Relaxed structures from a DFT study of the aqueous cleavage of the B-O bond of B(OH)F-OSi(OH)3 (a cluster model of borosilicate glass) by water; 3 further explicit waters

They can include metastable forms and fragments. Learned potentials proposed many of the starting structures.

The reactants' complex (1 B, 1 F, 12 H, 9 O and 1 Si atoms, singlet), relaxed in B3LYP-D4 in a continuum of water:
24
pbc="F F F"
O 0.369 -0.208 1.019
Si 0.204 1.134 0.085
O 1.597 1.599 -0.609
O -0.29 2.374 0.994
O -0.92 0.82 -1.077
B -1.45 -0.098 -1.92
O -1.019 -1.353 -2.156
F -2.548 0.291 -2.619
O -1.762 -0.716 2.743
O 1.189 -2.055 -0.791
O 3.03 -0.356 -1.888
O -2.378 1.952 2.6
H 0.677 -1.017 0.541
H 2.137 0.933 -1.1
H -1.098 2.266 1.571
H -0.209 -1.644 -1.662
H -0.961 -0.636 2.176
H 1.963 -1.619 -1.221
H -1.432 -0.998 3.609
H -3.239 2.059 2.168
H 3.038 -0.301 -2.857
H 3.964 -0.407 -1.628
H 1.406 -2.996 -0.702
H -2.268 0.975 2.725

The products' complex (1 B, 1 F, 12 H, 9 O and 1 Si atoms, singlet), relaxed in B3LYP-D4 in a continuum of water:
24
pbc="F F F"
O -0.088 0.484 -1.589
Si -1.615 0.575 -1.005
O -2.522 1.524 -1.974
O -2.144 -0.989 -0.952
O -1.706 1.297 0.447
B 2.264 2.008 0.506
O 1.574 2.414 -0.584
F 2.897 2.988 1.205
O 1.528 -1.327 -0.501
O 2.402 0.751 0.995
O -0.256 0.016 2.32
O -0.522 -2.386 0.898
H 0.498 -0.27 -1.303
H -2.6 1.295 -2.912
H -3.069 -1.149 -0.707
H 1.018 1.721 -1.014
H 0.913 -1.905 0.015
H 2.135 -1.908 -0.984
H 2.084 0.011 0.416
H -0.313 -0.902 1.972
H 0.662 0.286 2.142
H -1.192 0.873 1.189
H -1.214 -2.112 0.259
H -0.733 -3.295 1.162

An intermediate (1 B, 1 F, 12 H, 9 O and 1 Si atoms, singlet), relaxed in B3LYP-D4 in a continuum of water:
24
pbc="F F F"
O -0.161 2.156 1.148
Si 0.502 1.806 -0.296
O 0.585 3.259 -1.053
O 2.023 1.171 -0.138
O -0.328 0.741 -1.159
B -0.925 -0.557 -1.237
O -2.19 -0.596 -0.549
F -1.035 -0.954 -2.596
O 0.098 -1.602 1.976
O 2.486 -1.272 -1.281
O -1.883 0.258 1.981
O 0.002 -1.635 -0.616
H -0.803 1.509 1.538
H 1.082 3.314 -1.883
H 2.693 1.669 0.355
H -2.634 -1.451 -0.646
H -2.179 -0.059 1.086
H -0.641 -0.986 2.198
H 2.64 -1.193 -2.235
H 2.502 -0.348 -0.934
H -0.145 -2.453 2.374
H -2.68 0.439 2.501
H 0.964 -1.571 -0.937
H 0.027 -1.647 0.403

An intermediate (1 B, 1 F, 12 H, 9 O and 1 Si atoms, singlet), relaxed in B3LYP-D4 in a continuum of water:
24
pbc="F F F"
O -3.094 1.373 0.86
Si -1.606 0.738 0.584
O -0.6 1.557 1.61
O -1.579 -0.813 1.088
O -1.211 0.917 -0.959
B -0.124 0.721 -1.902
O 1.217 0.947 -1.3
F -0.289 1.678 -2.963
O -0.178 -0.639 -2.432
O 0.1 -2.345 -0.416
O 1.59 0.243 2.577
O 2.071 -0.793 0.276
H -3.825 1.091 0.29
H -0.469 2.507 1.472
H -1.009 -1.456 0.602
H 1.313 1.845 -0.948
H 0.071 -3.294 -0.61
H 0.499 -0.779 -3.11
H 1.747 -0.027 -0.383
H -0.03 -1.85 -1.276
H 0.776 0.752 2.345
H 1.315 -0.393 3.256
H 1.908 -0.442 1.226
H 1.409 -1.537 0.112

An intermediate (1 B, 1 F, 12 H, 9 O and 1 Si atoms, singlet), relaxed in B3LYP-D4 in a continuum of water:
24
pbc="F F F"
O -0.499 -2.723 -0.823
Si -0.374 -1.197 -1.368
O 0.077 -1.117 -2.931
O -1.744 -0.338 -1.311
O 0.789 -0.473 -0.39
B 1.25 -0.933 1.038
O 1.363 -2.368 1.077
F 2.507 -0.303 1.208
O -1.983 0.796 1.107
O 1.252 1.889 -0.821
O 0.247 -0.443 1.944
O -0.959 3.078 0.003
H 0.116 -2.908 -0.069
H 0.794 -1.689 -3.243
H -1.984 0.066 -0.435
H 2.205 -2.672 0.707
H -2.743 0.698 1.699
H -0.813 3.767 0.669
H 1.017 0.592 -0.597
H 1.364 2.06 -1.77
H -1.214 0.341 1.545
H 0.303 -0.863 2.815
H 0.435 2.402 -0.534
H -1.405 2.338 0.483
